Relaxed structures: Fm-3m Au(100) on Pnma SrIn2O4(100)

9 cells of Au(100) on 2 of SrIn2O4(100), with [01-3] along [010]; the film is strained by +2.6% and −3.4% in the plane and +0.7% along its normal. The learned potential PET-MAD placed the film on the substrate, for up to three pairs of terminations. DFT then relaxed up to 6 Å on each side of the interface, with the rest of the substrate held and the rest of the film rigid, and the same atoms of each slab alone.

The interface (Au54In32O64Sr16), relaxed in r2SCAN+rVV10:
166
Lattice="-6.5497 0 0 -3.2748 -11.516 0 0 0 44.8" pbc="T T F"
O -7.368 -3.679 6.995
O -4.093 -3.679 6.995
Sr -5.731 -2.122 7.201
Sr -2.456 -2.122 7.201
Sr -7.365 -7.626 7.491
Sr -4.09 -7.626 7.491
O -9.006 -9.464 7.726
O -5.731 -9.464 7.726
O -5.731 -6.112 8.456
O -2.457 -6.112 8.456
O -4.094 -0.879 8.78
O -0.819 -0.879 8.78
In -7.37 -4.549 8.855
In -4.095 -4.549 8.855
In -7.368 -10.269 8.977
In -4.093 -10.269 8.977
O -5.732 -3.303 9.584
O -2.457 -3.303 9.584
O -7.368 -8.276 9.953
O -4.094 -8.276 9.953
In -5.731 -1.299 10.34
In -2.456 -1.299 10.34
O -9.005 -10.693 10.462
O -5.731 -10.693 10.462
In -5.731 -6.986 10.499
In -2.456 -6.986 10.499
O -7.369 -5.534 10.84
O -4.094 -5.534 10.84
O -4.093 -1.894 11.71
O -0.819 -1.894 11.71
Sr -5.731 -4.001 12.072
Sr -2.456 -4.001 12.072
Sr -7.368 -9.759 12.186
Sr -4.093 -9.759 12.186
O -5.731 -7.683 12.553
O -2.456 -7.683 12.553
O -9.006 -11.275 13.392
O -5.731 -11.275 13.392
O -7.368 -4.897 13.792
O -4.093 -4.897 13.792
In -4.093 -1.224 13.788
In -0.819 -1.224 13.788
In -7.368 -7.039 13.899
In -4.093 -7.039 13.899
O -5.731 -2.503 14.366
O -2.456 -2.503 14.366
O -7.368 -9.013 14.806
O -4.093 -9.013 14.806
In -5.731 -4.477 15.273
In -2.456 -4.477 15.273
In -9.006 -10.292 15.384
In -5.731 -10.292 15.384
O -5.731 -6.619 15.38
O -2.456 -6.619 15.38
O -4.093 -0.241 15.78
O -0.819 -0.241 15.78
O -7.368 -3.833 16.619
O -4.093 -3.833 16.619
Sr -5.731 -1.757 16.986
Sr -2.456 -1.757 16.986
Sr -7.368 -7.515 17.101
Sr -4.093 -7.515 17.101
O -9.006 -9.591 17.468
O -5.731 -9.591 17.468
O -5.731 -5.999 18.307
O -2.456 -5.999 18.307
In -7.368 -4.534 18.702
In -4.093 -4.534 18.702
O -4.093 -0.861 18.707
O -0.819 -0.861 18.707
In -7.368 -10.235 18.813
In -4.093 -10.235 18.813
O -5.731 -3.255 19.281
O -2.456 -3.255 19.281
O -7.368 -8.261 19.721
O -4.093 -8.261 19.721
In -5.731 -1.281 20.188
In -2.456 -1.281 20.188
O -9.006 -10.655 20.295
O -5.731 -10.655 20.295
In -5.731 -6.982 20.299
In -2.456 -6.982 20.299
O -7.366 -5.513 20.686
O -4.09 -5.515 20.684
O -4.091 -1.947 21.507
O -0.821 -1.941 21.512
Sr -5.724 -4.019 21.865
Sr -2.445 -4.01 21.862
Sr -7.376 -9.735 21.97
Sr -4.102 -9.746 21.966
O -5.726 -7.628 22.413
O -2.44 -7.644 22.4
O -9.027 -11.335 23.167
O -5.747 -11.347 23.169
In -4.096 -1.277 23.606
In -0.823 -1.27 23.62
O -7.338 -4.9 23.709
O -4.051 -4.898 23.66
In -4.065 -7.075 23.818
In -7.337 -7.075 23.862
O -5.728 -2.567 24.013
O -2.448 -2.565 24.072
O -7.373 -9.106 24.45
O -4.119 -9.109 24.433
In -2.421 -4.452 25.042
In -9.033 -10.281 25.05
In -5.748 -10.312 25.066
In -5.657 -4.399 25.071
O -2.437 -6.676 25.228
O -5.666 -6.554 25.223
O -4.14 -0.134 25.516
O -0.873 -0.167 25.583
Au -2.496 -7.943 27.194
Au -5.179 -6.803 27.373
Au -3.768 -4.083 27.354
Au -6.269 -2.962 27.351
Au -7.737 -5.304 27.467
Au -2.151 -1.698 27.452
Au -4.765 -0.58 27.541
Au -3.998 -10.416 27.586
Au -6.585 -9.251 27.556
Au -3.171 -6.074 29.404
Au -6.03 -11.236 29.494
Au -8.57 -9.846 29.451
Au -4.566 -8.54 29.5
Au -7.178 -7.281 29.481
Au -5.678 -4.83 29.502
Au -6.744 -0.986 29.484
Au -1.704 -3.501 29.57
Au -4.239 -2.288 29.597
Au -4.042 -10.517 31.538
Au -6.591 -9.264 31.541
Au -2.575 -7.976 31.573
Au -5.138 -6.726 31.576
Au -7.696 -5.429 31.566
Au -3.692 -4.184 31.584
Au -6.231 -2.883 31.59
Au -2.207 -1.56 31.588
Au -4.781 -0.267 31.561
Au -6.046 -11.182 33.634
Au -8.593 -9.903 33.634
Au -4.59 -8.623 33.634
Au -7.138 -7.344 33.634
Au -3.135 -6.064 33.634
Au -5.682 -4.785 33.634
Au -1.68 -3.505 33.634
Au -4.227 -2.225 33.634
Au -6.774 -0.946 33.634
Au -4.052 -10.55 35.719
Au -6.599 -9.271 35.719
Au -2.597 -7.991 35.719
Au -5.144 -6.712 35.719
Au -7.691 -5.432 35.719
Au -3.688 -4.153 35.719
Au -6.235 -2.873 35.719
Au -2.233 -1.594 35.719
Au -4.78 -0.314 35.719
Au -6.051 -11.19 37.778
Au -8.598 -9.911 37.778
Au -4.596 -8.631 37.778
Au -7.143 -7.352 37.778
Au -3.14 -6.072 37.778
Au -5.687 -4.793 37.778
Au -1.685 -3.513 37.778
Au -4.232 -2.233 37.778
Au -6.779 -0.954 37.778

The strained slab of Fm-3m Au(100) alone (Au54), relaxed in r2SCAN+rVV10:
54
Lattice="-6.5497 0 0 -3.2748 -11.516 0 0 0 24" pbc="T T F"
Au -3.676 -4.146 6.846
Au -4.043 -10.538 6.859
Au -6.587 -9.255 6.858
Au -2.582 -7.972 6.857
Au -5.13 -6.696 6.858
Au -7.678 -5.415 6.859
Au -6.227 -2.876 6.862
Au -2.231 -1.597 6.861
Au -4.775 -0.312 6.86
Au -6.047 -11.182 8.893
Au -8.593 -9.902 8.892
Au -4.589 -8.62 8.9
Au -7.138 -7.342 8.901
Au -3.134 -6.062 8.902
Au -5.68 -4.788 8.908
Au -1.682 -3.506 8.91
Au -4.231 -2.231 8.902
Au -6.778 -0.947 8.895
Au -4.039 -10.545 10.967
Au -6.589 -9.27 10.967
Au -2.584 -7.988 10.969
Au -5.135 -6.712 10.974
Au -7.681 -5.428 10.974
Au -3.68 -4.147 10.973
Au -6.226 -2.863 10.971
Au -2.222 -1.581 10.971
Au -4.769 -0.307 10.966
Au -6.038 -11.187 13.043
Au -8.585 -9.908 13.043
Au -4.583 -8.628 13.043
Au -7.13 -7.349 13.043
Au -3.127 -6.069 13.043
Au -5.674 -4.789 13.043
Au -1.672 -3.51 13.043
Au -4.219 -2.23 13.043
Au -6.766 -0.951 13.043
Au -4.045 -10.555 15.128
Au -6.592 -9.276 15.128
Au -2.589 -7.996 15.128
Au -5.136 -6.717 15.128
Au -7.683 -5.437 15.128
Au -3.681 -4.157 15.128
Au -6.228 -2.878 15.128
Au -2.225 -1.598 15.128
Au -4.772 -0.319 15.128
Au -6.044 -11.195 17.187
Au -8.591 -9.916 17.187
Au -4.588 -8.636 17.187
Au -7.135 -7.357 17.187
Au -3.133 -6.077 17.187
Au -5.68 -4.797 17.187
Au -1.677 -3.518 17.187
Au -4.224 -2.238 17.187
Au -6.771 -0.959 17.187

The interface (Au54In32O64Sr16), relaxed in r2SCAN+rVV10:
166
Lattice="-6.5497 0 0 -3.2748 -11.516 0 0 0 44.8" pbc="T T F"
Sr -7.364 -9.669 6.717
Sr -4.09 -9.669 6.717
O -5.729 -7.948 6.972
O -2.454 -7.948 6.972
O -9.005 -11.449 7.437
O -5.73 -11.449 7.437
In -7.368 -7.01 8.149
In -4.093 -7.01 8.149
O -7.367 -4.937 8.127
O -4.093 -4.937 8.127
In -4.093 -1.261 8.193
In -0.818 -1.261 8.193
O -5.731 -2.41 8.763
O -2.456 -2.41 8.763
O -7.367 -9.133 9.107
O -4.092 -9.133 9.107
In -5.73 -4.508 9.396
In -2.455 -4.508 9.396
O -5.73 -6.705 9.665
O -2.455 -6.705 9.665
In -9.006 -10.296 9.784
In -5.731 -10.296 9.784
O -4.094 -0.232 10.085
O -0.819 -0.232 10.085
O -7.367 -3.849 10.906
O -4.093 -3.849 10.906
Sr -5.731 -1.875 11.322
Sr -2.456 -1.875 11.322
Sr -7.368 -7.461 11.375
Sr -4.093 -7.461 11.375
O -9.006 -9.593 11.795
O -5.731 -9.593 11.795
O -5.731 -5.999 12.607
O -2.456 -5.999 12.607
In -7.368 -4.534 13.003
In -4.093 -4.534 13.003
O -4.093 -0.861 13.007
O -0.819 -0.861 13.007
In -7.368 -10.235 13.114
In -4.093 -10.235 13.114
O -5.731 -3.255 13.581
O -2.456 -3.255 13.581
O -7.368 -8.261 14.021
O -4.093 -8.261 14.021
In -5.731 -1.281 14.488
In -2.456 -1.281 14.488
O -9.006 -10.655 14.595
O -5.731 -10.655 14.595
In -5.731 -6.982 14.6
In -2.456 -6.982 14.6
O -7.368 -5.517 14.995
O -4.093 -5.517 14.995
O -4.093 -1.925 15.834
O -0.819 -1.925 15.834
Sr -5.731 -4.001 16.201
Sr -2.456 -4.001 16.201
Sr -7.368 -9.759 16.316
Sr -4.093 -9.759 16.316
O -5.731 -7.683 16.683
O -2.456 -7.683 16.683
O -9.006 -11.275 17.522
O -5.731 -11.275 17.522
O -7.368 -4.897 17.922
O -4.093 -4.897 17.922
In -4.093 -1.224 17.917
In -0.819 -1.224 17.917
In -7.368 -7.039 18.029
In -4.093 -7.039 18.029
O -5.731 -2.503 18.496
O -2.456 -2.503 18.496
O -7.368 -9.013 18.936
O -4.093 -9.013 18.936
In -5.731 -4.477 19.403
In -2.456 -4.477 19.403
In -9.006 -10.292 19.514
In -5.731 -10.292 19.514
O -5.731 -6.619 19.51
O -2.456 -6.619 19.51
O -4.093 -0.241 19.91
O -0.819 -0.241 19.91
O -7.37 -3.83 20.717
O -4.093 -3.829 20.72
Sr -5.726 -1.736 21.071
Sr -2.451 -1.733 21.07
Sr -7.373 -7.565 21.223
Sr -4.099 -7.564 21.22
O -9.001 -9.614 21.651
O -5.723 -9.609 21.653
O -2.467 -6.005 22.433
O -5.739 -6.009 22.462
In -7.379 -4.564 22.762
In -4.096 -4.557 22.768
O -4.082 -0.817 22.786
O -0.796 -0.809 22.791
In -7.346 -10.184 23.1
In -4.069 -10.177 23.118
O -5.741 -3.268 23.299
O -2.453 -3.284 23.329
O -4.093 -8.148 23.749
O -7.391 -8.154 23.763
In -5.726 -1.269 24.191
In -2.437 -1.301 24.187
In -5.744 -7.018 24.449
In -2.467 -6.98 24.429
O -8.959 -10.695 24.511
O -5.701 -10.719 24.478
O -7.41 -5.488 24.836
O -4.098 -5.493 24.836
O -4.09 -2.098 25.393
O -0.819 -2.058 25.471
Sr -5.764 -3.924 25.769
Sr -2.495 -3.923 25.969
Au -5.577 -10.598 26.747
Au -8.466 -10.108 26.659
Au -3.953 -8.39 26.892
Au -6.592 -7.984 27.061
Au -4.138 -1.147 27.328
Au -0.565 -1.202 27.485
Au -2.205 -6.579 27.735
Au -4.899 -5.893 27.997
Au -7.16 -4.403 28.532
Au -4.797 -3.238 29.059
Au -8.271 -9.2 29.238
Au -5.643 -10.029 29.381
Au -3.303 -11.43 29.725
Au -4.092 -7.779 29.844
Au -1.67 -2.32 29.791
Au -6.867 -6.747 29.864
Au -2.949 -5.052 29.934
Au -3.942 -0.754 29.859
Au -6.001 -1.939 31.729
Au -3.78 -9.608 31.833
Au -6.295 -8.439 31.824
Au -4.935 -5.75 31.82
Au -7.41 -4.42 31.779
Au -7.853 -10.77 31.936
Au -2.28 -7.039 31.874
Au -3.481 -3.132 31.865
Au -1.983 -0.542 31.895
Au -9.811 -11.486 33.912
Au -5.808 -10.206 33.912
Au -8.355 -8.927 33.912
Au -4.353 -7.647 33.912
Au -6.9 -6.368 33.912
Au -2.897 -5.088 33.912
Au -5.444 -3.808 33.912
Au -1.442 -2.529 33.912
Au -3.989 -1.249 33.912
Au -7.817 -10.854 35.997
Au -3.814 -9.574 35.997
Au -6.362 -8.295 35.997
Au -2.359 -7.015 35.997
Au -4.906 -5.736 35.997
Au -7.453 -4.456 35.997
Au -3.45 -3.176 35.997
Au -5.998 -1.897 35.997
Au -1.995 -0.617 35.997
Au -9.816 -11.494 38.056
Au -5.813 -10.214 38.056
Au -8.361 -8.935 38.056
Au -4.358 -7.655 38.056
Au -6.905 -6.376 38.056
Au -2.902 -5.096 38.056
Au -5.449 -3.817 38.056
Au -1.447 -2.537 38.056
Au -3.994 -1.257 38.056

The interface (Au54In32O64Sr16), relaxed in r2SCAN+rVV10:
166
Lattice="-6.5497 0 0 -3.2748 -11.516 0 0 0 44.8" pbc="T T F"
O -9.006 -11.377 6.723
O -5.731 -11.377 6.723
O -7.365 -5.054 7.061
O -4.09 -5.054 7.061
In -4.094 -1.113 7.179
In -0.819 -1.113 7.179
In -7.368 -7.016 7.486
In -4.093 -7.016 7.486
O -5.731 -2.401 7.742
O -2.457 -2.401 7.742
O -7.367 -8.93 8.119
O -4.092 -8.93 8.119
In -5.727 -4.4 8.389
In -2.453 -4.4 8.389
In -9.006 -10.274 8.601
In -5.731 -10.274 8.601
O -5.73 -6.611 8.8
O -2.455 -6.611 8.8
O -4.094 -0.135 9.149
O -0.819 -0.135 9.149
O -7.366 -3.863 9.867
O -4.091 -3.863 9.867
Sr -5.732 -1.762 10.281
Sr -2.457 -1.762 10.281
Sr -7.368 -7.531 10.526
Sr -4.093 -7.531 10.526
O -9.005 -9.566 10.752
O -5.731 -9.566 10.752
O -5.732 -6.005 11.637
O -2.457 -6.005 11.637
In -7.368 -4.534 11.984
In -4.093 -4.534 11.984
O -4.093 -0.861 11.989
O -0.819 -0.861 11.989
In -7.368 -10.235 12.095
In -4.093 -10.235 12.095
O -5.731 -3.255 12.563
O -2.456 -3.255 12.563
O -7.368 -8.261 13.003
O -4.093 -8.261 13.003
In -5.731 -1.281 13.47
In -2.456 -1.281 13.47
O -9.006 -10.655 13.577
O -5.731 -10.655 13.577
In -5.731 -6.982 13.581
In -2.456 -6.982 13.581
O -7.368 -5.517 13.976
O -4.093 -5.517 13.976
O -4.093 -1.925 14.816
O -0.819 -1.925 14.816
Sr -5.731 -4.001 15.183
Sr -2.456 -4.001 15.183
Sr -7.368 -9.759 15.297
Sr -4.093 -9.759 15.297
O -5.731 -7.683 15.665
O -2.456 -7.683 15.665
O -9.006 -11.275 16.504
O -5.731 -11.275 16.504
O -7.368 -4.897 16.903
O -4.093 -4.897 16.903
In -4.093 -1.224 16.899
In -0.819 -1.224 16.899
In -7.368 -7.039 17.01
In -4.093 -7.039 17.01
O -5.731 -2.503 17.477
O -2.456 -2.503 17.477
O -7.368 -9.013 17.917
O -4.093 -9.013 17.917
In -5.731 -4.477 18.385
In -2.456 -4.477 18.385
In -9.006 -10.292 18.496
In -5.731 -10.292 18.496
O -5.731 -6.619 18.491
O -2.456 -6.619 18.491
O -4.093 -0.241 18.891
O -0.819 -0.241 18.891
O -7.368 -3.833 19.73
O -4.093 -3.833 19.73
Sr -5.732 -1.754 20.087
Sr -2.458 -1.755 20.091
Sr -7.37 -7.51 20.221
Sr -4.095 -7.506 20.221
O -9.008 -9.583 20.584
O -5.734 -9.583 20.585
O -5.732 -6.006 21.466
O -2.458 -6.004 21.469
In -7.367 -4.534 21.8
In -4.095 -4.533 21.803
O -4.096 -0.813 21.791
O -0.824 -0.815 21.791
In -7.37 -10.215 21.928
In -4.099 -10.22 21.909
O -5.732 -3.254 22.316
O -2.454 -3.259 22.325
O -7.377 -8.233 22.812
O -4.1 -8.235 22.816
In -5.73 -1.27 23.271
In -2.458 -1.272 23.282
O -9.012 -10.642 23.452
O -5.747 -10.646 23.467
In -5.741 -6.956 23.471
In -2.458 -6.953 23.47
O -7.36 -5.457 23.871
O -4.101 -5.464 23.877
O -4.091 -2.017 24.498
O -0.813 -2.002 24.504
Sr -2.444 -3.879 24.88
Sr -5.719 -3.843 24.884
Sr -4.103 -9.607 25.003
Sr -7.414 -9.636 25.077
O -5.772 -7.977 25.362
O -2.457 -7.848 25.421
Au -2.231 -6.76 27.254
Au -5.906 -7.79 27.46
Au -4.664 -5.348 27.594
Au -7.315 -4.349 27.72
Au -5.952 -1.902 27.72
Au -1.88 -0.56 27.694
Au -3.319 -2.955 27.786
Au -7.743 -11.041 27.872
Au -3.625 -9.694 27.962
Au -8.114 -8.718 29.537
Au -2.688 -5.186 29.641
Au -5.733 -10.106 29.729
Au -4.169 -7.59 29.697
Au -6.681 -6.348 29.684
Au -5.282 -3.779 29.84
Au -1.319 -2.526 29.841
Au -6.431 -0.035 29.924
Au -3.835 -1.24 29.952
Au -7.67 -10.743 31.833
Au -3.657 -9.513 31.813
Au -6.205 -8.251 31.828
Au -2.209 -7.021 31.808
Au -4.738 -5.74 31.831
Au -7.303 -4.509 31.824
Au -3.272 -3.243 31.847
Au -5.849 -1.914 31.909
Au -1.857 -0.56 31.891
Au -9.667 -11.483 33.915
Au -5.665 -10.203 33.915
Au -8.212 -8.923 33.915
Au -4.209 -7.644 33.915
Au -6.756 -6.364 33.915
Au -2.754 -5.085 33.915
Au -5.301 -3.805 33.915
Au -1.298 -2.526 33.915
Au -3.845 -1.246 33.915
Au -7.674 -10.851 36
Au -3.671 -9.571 36
Au -6.218 -8.291 36
Au -2.216 -7.012 36
Au -4.763 -5.732 36
Au -7.31 -4.453 36
Au -3.307 -3.173 36
Au -5.854 -1.894 36
Au -1.852 -0.614 36
Au -9.673 -11.491 38.059
Au -5.67 -10.211 38.059
Au -8.217 -8.931 38.059
Au -4.215 -7.652 38.059
Au -6.762 -6.372 38.059
Au -2.759 -5.093 38.059
Au -5.306 -3.813 38.059
Au -1.304 -2.534 38.059
Au -3.851 -1.254 38.059
